Relaxed surfaces of AgZn2GaSe4 (I-42m)

Miller indices refer to the conventional cell with roughly a = 5.9 Å, c = 11.4 Å. A slab's termination, or an adsorbate's site, needn't be the most stable one. Unless it was free, the lattice is the bulk crystal's, which may come from another functional.

A (110) slab (3 Ag, 3 Ga, 12 Se and 6 Zn atoms), relaxed in r2SCAN with the first 8 atoms held:
24
Lattice="6.9544 0 0 -2.0784 6.6366 0 0 0 24.8195" pbc="T T F"
Ga 0 0 11.318
Se 2.312 0.7 11.318
Ag 2.438 3.318 11.318
Se 4.899 4.221 11.318
Se 5.787 0.858 13.251
Zn 3.477 0 13.376
Zn -1.039 3.318 13.376
Se 1.271 4.176 13.502
Se 2.577 0.84 7.081
Se 4.845 3.926 7.081
Ga 2.789 3.06 7.731
Ag -1.747 6.393 7.686
Se 1.25 4.191 9.109
Zn 3.444 0.033 9.209
Zn 5.874 3.34 9.209
Se 5.757 0.88 9.424
Se 2.349 0.882 15.38
Se 4.736 4.131 15.38
Ga 2.454 3.306 15.454
Ag 6.68 0.201 15.709
Zn -0.805 2.976 16.97
Zn 1.795 6.515 16.97
Se 1.349 4.118 17.434
Se 5.716 0.91 18.018

A (102) slab (6 Ag, 6 Ga, 24 Se and 12 Zn atoms), relaxed in r2SCAN:
48
Lattice="5.8232 0 0 0 16.1641 0 0 0 24.6868" pbc="T T F"
Se 1.089 6.092 6.78
Se 1.7 2.214 7.019
Se 1.552 13.907 7.262
Se 1.448 9.96 7.358
Ag 0.442 0.09 7.695
Zn 0.358 3.981 7.774
Ga 0.295 7.966 7.873
Zn 0.324 12.031 8.006
Ag 2.604 5.942 8.918
Zn 2.766 1.896 9.133
Se 4.331 3.906 9.33
Se 4.181 12.04 9.334
Ga 2.82 14.099 9.258
Se 4.231 16.057 9.34
Se 4.347 7.976 9.426
Zn 2.897 9.978 9.356
Se 1.299 1.907 11.182
Ga 5.731 3.877 11.299
Se 1.325 5.865 11.297
Se 1.509 14.108 11.312
Zn 5.739 16.012 11.302
Se 1.483 9.818 11.379
Ag 5.795 11.991 11.419
Zn 5.765 7.894 11.484
Zn 2.853 5.863 13.203
Ag 2.884 1.766 13.267
Se 4.395 3.939 13.308
Se 4.237 7.892 13.389
Ga 2.82 9.88 13.388
Zn 2.828 13.909 13.385
Se 4.421 15.812 13.375
Se 4.211 11.85 13.505
Zn 5.808 3.779 15.331
Se 1.435 5.78 15.261
Se 1.319 13.864 15.347
Se 1.269 1.716 15.352
Se 1.419 9.851 15.357
Ga 5.731 15.822 15.428
Zn 5.678 11.861 15.554
Ag 5.516 7.815 15.769
Zn 3.235 1.726 16.681
Ga 3.207 5.791 16.813
Zn 3.269 9.776 16.913
Ag 3.354 13.666 16.992
Se 4.359 3.797 17.329
Se 4.463 16.014 17.425
Se 4.612 11.543 17.668
Se 4.001 7.665 17.906

A (001) slab (3 Ag, 3 Ga, 12 Se and 6 Zn atoms), relaxed in r2SCAN:
24
Lattice="5.8232 0 0 0 5.8232 0 0 0 31.2132" pbc="T T F"
Se 1.44 1.171 8.47
Zn 0 2.912 8.487
Se 4.383 4.653 8.47
Ag 2.912 2.912 9.844
Ga 0 0 10.032
Se 4.443 1.401 11.444
Se 1.381 4.422 11.444
Zn 2.912 0 12.79
Zn 0 2.912 12.817
Se 1.547 1.539 14.158
Se 4.277 4.284 14.158
Ag 0 0 15.607
Ga 2.912 2.912 15.607
Se 4.277 1.539 17.055
Se 1.547 4.284 17.055
Zn 2.912 0 18.423
Zn 0 2.912 18.396
Se 1.381 1.401 19.77
Se 4.443 4.422 19.77
Ga 0 0 21.181
Ag 2.912 2.912 21.37
Se 4.383 1.171 22.743
Zn 0 2.912 22.726
Se 1.44 4.653 22.743

A (101) slab (6 Ag, 6 Ga, 24 Se and 12 Zn atoms), relaxed in r2SCAN with the first 22 atoms held:
48
Lattice="6.9544 0 0 -2.0784 10.5766 0 0 0 29.9024" pbc="T T F"
Se 1.167 4.173 11.665
Se 3.605 9.462 11.665
Ag 4.516 1.124 12.367
Ag 0 6.412 12.367
Se 2.056 0.558 13.07
Se 4.494 5.846 13.07
Zn 1.039 2.727 13.659
Zn 3.477 8.015 13.659
Se 5.684 2.286 14.406
Se 1.167 7.575 14.406
Ga 4.516 4.33 14.951
Ga 0 9.618 14.951
Se 2.204 3.891 15.497
Se 4.642 9.179 15.497
Zn 5.556 0.645 16.243
Zn 1.039 5.933 16.243
Se 3.246 0.009 16.832
Se 5.684 5.297 16.832
Ag 2.078 2.248 17.535
Ag 4.516 7.536 17.535
Se 6.572 1.682 18.238
Se 2.056 6.97 18.238
Se 0.125 4.808 7.847
Se 2.208 9.803 7.767
Ag 6.577 0.051 7.994
Zn 3.729 1.174 9.008
Se 3.518 6.341 9.095
Zn -1.031 6.449 9.058
Se 1.308 1.25 9.301
Ga 0.099 3.373 9.658
Ga 2.494 8.405 9.754
Se 4.751 2.827 10.352
Se 0.139 8.112 10.364
Zn 3.422 4.866 11.039
Zn -1.064 10.117 11.101
Zn 1.036 9.119 18.81
Zn 5.676 3.862 18.861
Se 3.283 3.506 19.491
Se -1.294 8.779 19.584
Ga 6.595 0.315 20.235
Ga 2.023 5.482 20.163
Se 2.124 10.468 20.603
Se -0.211 4.88 20.811
Zn 5.267 6.769 20.819
Zn 2.582 1.727 20.898
Ag 2.437 8.41 21.891
Se 0.661 1.26 22.101
Se 3.32 6.145 22.098
